Relaxed surfaces of Sc2CuNi (Fm-3m)

Miller indices refer to the conventional cell with roughly a = 6.4 Å. A slab's termination, or an adsorbate's site, needn't be the most stable one. Unless it was free, the lattice is the bulk crystal's, which may come from another functional.

A (110) slab (7 Cu, 7 Ni and 14 Sc atoms), relaxed in r2SCAN+rVV10:
28
Lattice="4.496 0 0 0 6.3583 0 0 0 28.3881" pbc="T T F"
Sc 2.248 1.611 7.378
Sc 2.248 4.747 7.378
Cu 0 0 7.634
Ni 0 3.179 7.771
Ni 2.248 0 9.477
Cu 2.248 3.179 9.555
Sc 0 1.586 9.726
Sc 0 4.773 9.726
Sc 2.248 1.59 11.928
Sc 2.248 4.769 11.928
Cu 0 0 12.027
Ni 0 3.179 12.002
Ni 2.248 0 14.194
Sc 0 1.596 14.194
Cu 2.248 3.179 14.194
Sc 0 4.763 14.194
Cu 0 0 16.361
Ni 0 3.179 16.386
Sc 2.248 1.59 16.46
Sc 2.248 4.769 16.46
Sc 0 1.586 18.662
Sc 0 4.773 18.662
Cu 2.248 3.179 18.833
Ni 2.248 0 18.911
Ni 0 3.179 20.617
Cu 0 0 20.754
Sc 2.248 1.611 21.01
Sc 2.248 4.747 21.01

A (331) slab (16 Cu, 16 Ni and 32 Sc atoms), relaxed in r2SCAN+rVV10:
64
Lattice="8.9921 0 0 2.248 9.7989 0 0 0 26.5696" pbc="T T F"
Cu 2.26 9.454 7.73
Sc 4.718 8.459 7.938
Sc 8.784 8.465 7.948
Sc 4.51 5.248 8.428
Sc 8.982 5.263 8.437
Ni 2.249 6.969 8.473
Ni 6.749 6.842 8.555
Cu 2.266 3.659 9.008
Cu 6.73 3.691 9.048
Sc 4.509 1.928 9.135
Sc 8.98 2.01 9.123
Ni 2.235 0.462 9.8
Ni 6.759 0.476 9.817
Sc 2.248 8.77 10.152
Sc 6.748 8.763 10.221
Cu 4.503 7.188 10.253
Cu 8.989 7.184 10.27
Sc 2.253 5.668 10.689
Ni 4.486 4.039 10.823
Sc 6.742 5.649 10.774
Ni 9.004 4.08 10.876
Sc 2.251 2.593 11.396
Sc 6.741 2.598 11.427
Cu 8.996 1.157 11.729
Cu 4.492 1.175 11.759
Sc 4.49 9.275 12.246
Sc 9 9.283 12.253
Ni 2.248 7.636 12.642
Ni 6.746 7.654 12.69
Sc 4.491 6.159 12.911
Sc 8.998 6.172 12.92
Cu 2.236 4.636 13.227
Cu 6.756 4.647 13.343
Sc 8.986 3.111 13.65
Sc 4.501 3.124 13.659
Ni 2.246 1.629 13.879
Ni 6.744 1.647 13.927
Sc 4.502 0.008 14.323
Sc 8.984 0 14.316
Cu 4.5 8.109 14.811
Cu 8.988 8.127 14.841
Sc 2.251 6.685 15.142
Sc 6.741 6.69 15.174
Ni 4.506 5.244 15.747
Ni 8.98 5.203 15.694
Sc 2.25 3.635 15.796
Sc 6.739 3.615 15.881
Sc 2.244 0.52 16.349
Cu 4.49 2.095 16.316
Cu 8.996 2.099 16.299
Sc 6.744 0.513 16.418
Ni 2.233 8.807 16.753
Ni 6.757 8.822 16.77
Sc 9.004 7.273 17.446
Sc 4.483 7.355 17.435
Cu 2.262 5.593 17.521
Cu 6.726 5.624 17.561
Ni 2.243 2.442 18.014
Ni 6.743 2.314 18.096
Sc 4.482 4.035 18.142
Sc 9.002 4.02 18.133
Sc 0.208 0.818 18.621
Sc 4.274 0.824 18.632
Cu 8.98 9.628 18.84

A (111) slab (8 Cu, 8 Ni and 16 Sc atoms), relaxed in r2SCAN+rVV10:
32
Lattice="4.496 0 0 0 7.7873 0 0 0 29.584" pbc="T T F"
Cu 0 0.067 7.801
Sc 2.248 6.38 8.318
Sc 0 2.705 8.36
Ni 2.248 1.247 9.3
Ni 0 5.213 9.443
Sc 2.248 3.878 10.216
Sc 0 0.012 10.255
Cu 0 2.623 11.041
Cu 2.248 6.461 10.979
Sc 2.248 1.297 12.021
Sc 0 5.195 12.057
Ni 0 0.014 13.022
Ni 2.248 3.88 12.974
Sc 0 2.594 13.869
Sc 2.248 6.493 13.854
Cu 2.248 1.291 14.773
Cu 0 5.198 14.811
Sc 2.248 3.895 15.715
Sc 0 7.784 15.73
Ni 0 2.609 16.61
Ni 2.248 6.476 16.562
Sc 2.248 1.295 17.527
Sc 0 5.192 17.563
Cu 2.248 3.866 18.543
Cu 0 0.028 18.605
Sc 2.248 6.477 19.329
Sc 0 2.611 19.368
Ni 2.248 1.276 20.141
Ni 0 5.242 20.284
Sc 2.248 3.785 21.224
Sc 0 0.109 21.266
Cu 2.248 6.423 21.783

A (211) slab (8 Cu, 8 Ni and 16 Sc atoms), relaxed in r2SCAN+rVV10:
32
Lattice="4.496 0 0 0 11.013 0 0 0 23.9852" pbc="T T F"
Sc 2.248 0.678 7.439
Sc 2.248 6.276 7.47
Cu 2.248 3.532 7.649
Ni 2.248 9.013 7.86
Sc 0 2.77 8.706
Sc 0 8.27 8.711
Cu 0 0.043 8.831
Ni 0 5.562 8.886
Ni 2.248 1.7 9.8
Cu 2.248 7.247 9.925
Sc 2.248 4.545 10.074
Sc 2.248 10.044 10.113
Sc 0 0.963 11.315
Cu 0 3.72 11.318
Sc 0 6.468 11.329
Ni 0 9.219 11.363
Ni 2.248 5.465 12.622
Sc 2.248 2.708 12.67
Sc 2.248 8.216 12.656
Cu 2.248 10.964 12.667
Sc 0 4.64 13.872
Sc 0 10.138 13.911
Cu 0 7.436 14.06
Ni 0 1.971 14.185
Ni 2.248 9.122 15.1
Cu 2.248 3.628 15.154
Sc 2.248 0.901 15.28
Sc 2.248 6.414 15.274
Ni 0 5.671 16.126
Cu 0 0.139 16.337
Sc 0 2.993 16.546
Sc 0 8.408 16.515
